Relaxed crystal structures

Y2Ge2O7 (P43212), relaxed in r2SCAN+rVV10:
{"group": "P4_32_12", "cell": {"a": 6.795, "c": 12.378}, "sites": [["Y", "8b", 0.1247, 0.3529, 0.3853], ["Ge", "8b", 0.0999, 0.1527, 0.8696], ["O", "4a", 0.1973, 0.1973, 0], ["O", "8b", 0.0316, 0.0768, 0.6262], ["O", "8b", 0.0627, 0.6618, 0.3213], ["O", "8b", 0.1434, 0.3156, 0.2053]]}

Sc2Ge2O7 (P43212), relaxed in r2SCAN+rVV10:
{"group": "P4_32_12", "cell": {"a": 6.532, "c": 11.814}, "sites": [["Sc", "8b", 0.1308, 0.3612, 0.3865], ["Ge", "8b", 0.1038, 0.1444, 0.8637], ["O", "4a", 0.1959, 0.1959, 0], ["O", "8b", 0.0463, 0.0818, 0.6343], ["O", "8b", 0.0686, 0.6622, 0.3196], ["O", "8b", 0.145, 0.3349, 0.2091]]}

Y2Ge2O7 (C2/m), relaxed in r2SCAN+rVV10:
{"group": "C2/m", "cell": {"a": 6.999, "b": 9.087, "c": 4.94, "beta": 101.91}, "sites": [["Y", "4g", 0, 0.3047, 0], ["Ge", "4i", 0.2295, 0, 0.412], ["O", "2c", 0, 0, 0.5], ["O", "4i", 0.3976, 0, 0.7256], ["O", "8j", 0.2411, 0.1587, 0.2156]]}

Sc2Si2O7 (Pnma), relaxed in r2SCAN+rVV10:
{"group": "Pnma", "cell": {"a": 12.949, "b": 7.65, "c": 4.889}, "sites": [["Sc", "8d", 0.1256, 0.5139, 0.3483], ["Si", "4c", 0.3142, 0.25, 0.3803], ["Si", "4c", 0.5468, 0.25, 0.6248], ["O", "8d", 0.2621, 0.0758, 0.5041], ["O", "4c", 0.3433, 0.25, 0.0601], ["O", "4c", 0.4201, 0.25, 0.5689], ["O", "8d", 0.551, 0.0705, 0.7972], ["O", "4c", 0.6067, 0.25, 0.3348]]}

Sc2Si2O7 (P-1), relaxed in r2SCAN+rVV10:
{"group": "P-1", "cell": {"a": 6.305, "b": 6.373, "c": 11.758, "alpha": 93.12, "beta": 86.49, "gamma": 86.4}, "sites": [["Sc", "2i", 0.9586, 0.3332, 0.1111], ["Sc", "2i", 0.8777, 0.0855, 0.3434], ["Sc", "2i", 0.3609, 0.8042, 0.3611], ["Sc", "2i", 0.6803, 0.8328, 0.1209], ["Si", "2i", 0.1642, 0.8556, 0.1089], ["Si", "2i", 0.4844, 0.3464, 0.1776], ["Si", "2i", 0.3814, 0.2838, 0.4101], ["Si", "2i", 0.1415, 0.3819, 0.6339], ["O", "2i", 0.6588, 0.4916, 0.1202], ["O", "2i", 0.6027, 0.1332, 0.2218], ["O", "2i", 0.287, 0.3105, 0.1011], ["O", "2i", 0.4061, 0.4577, 0.3112], ["O", "2i", 0.6008, 0.1763, 0.4553], ["O", "2i", 0.2217, 0.1057, 0.3781], ["O", "2i", 0.2667, 0.4349, 0.5152], ["O", "2i", 0.3013, 0.2141, 0.6945], ["O", "2i", 0.9562, 0.2253, 0.6082], ["O", "2i", 0.0743, 0.6009, 0.7043], ["O", "2i", 0.2445, 0.927, -0.0138], ["O", "2i", 0.3601, 0.7932, 0.1833], ["O", "2i", -0.0013, 0.0256, 0.1814], ["O", "2i", 1.0017, 0.6703, 0.0784]]}

Pr2Si2O7 (P21/c), relaxed in r2SCAN:
{"group": "P2_1/c", "cell": {"a": 5.426, "b": 8.727, "c": 14.188, "beta": 112.76}, "sites": [["Pr", "4e", 0.5173, 0.8106, 0.768], ["Pr", "4e", 0.8308, 0.6067, 0.5893], ["Si", "4e", 0.7554, 0.2452, 0.0268], ["Si", "4e", 0.9517, 0.4945, 0.1794], ["O", "4e", 0.7982, 0.4211, 0.0664], ["O", "4e", 0.0378, 0.1538, 0.0565], ["O", "4e", 0.5854, 0.1442, 0.0798], ["O", "4e", 0.5717, 0.237, 0.9067], ["O", "4e", 0.7724, 0.4723, 0.2482], ["O", "4e", 0.2386, 0.4138, 0.2409], ["O", "4e", 0.0263, 0.6716, 0.1729]]}

Sc2Si2O7 (P21/c), relaxed in r2SCAN+rVV10:
{"group": "P2_1/c", "cell": {"a": 6.549, "b": 8.282, "c": 9.369, "beta": 103.16}, "sites": [["Sc", "4e", 0.1548, 0.1232, 0.4708], ["Sc", "4e", 0.3229, 0.3989, 0.6882], ["Si", "4e", 0.3453, 0.7487, 0.5303], ["Si", "4e", 0.1835, 0.0173, 0.8212], ["O", "4e", 0.6349, 0.1289, 0.1146], ["O", "4e", 0.4441, 0.1413, 0.4146], ["O", "4e", 0.1743, 0.373, 0.4644], ["O", "4e", 0.2544, 0.3722, 0.197], ["O", "4e", 0.6768, 0.3721, 0.3421], ["O", "4e", 0.0334, 0.0792, 0.2466], ["O", "4e", 0.8521, 0.3713, 0.0094]]}

Sc2Si2O7 (P43212), relaxed in r2SCAN+rVV10:
{"group": "P4_32_12", "cell": {"a": 6.35, "c": 11.596}, "sites": [["Sc", "8b", 0.1277, 0.3559, 0.3846], ["Si", "8b", 0.1008, 0.1505, 0.869], ["O", "4a", 0.1864, 0.1864, 0], ["O", "8b", 0.0369, 0.0717, 0.6285], ["O", "8b", 0.0574, 0.6624, 0.3216], ["O", "8b", 0.1401, 0.3173, 0.2048]]}
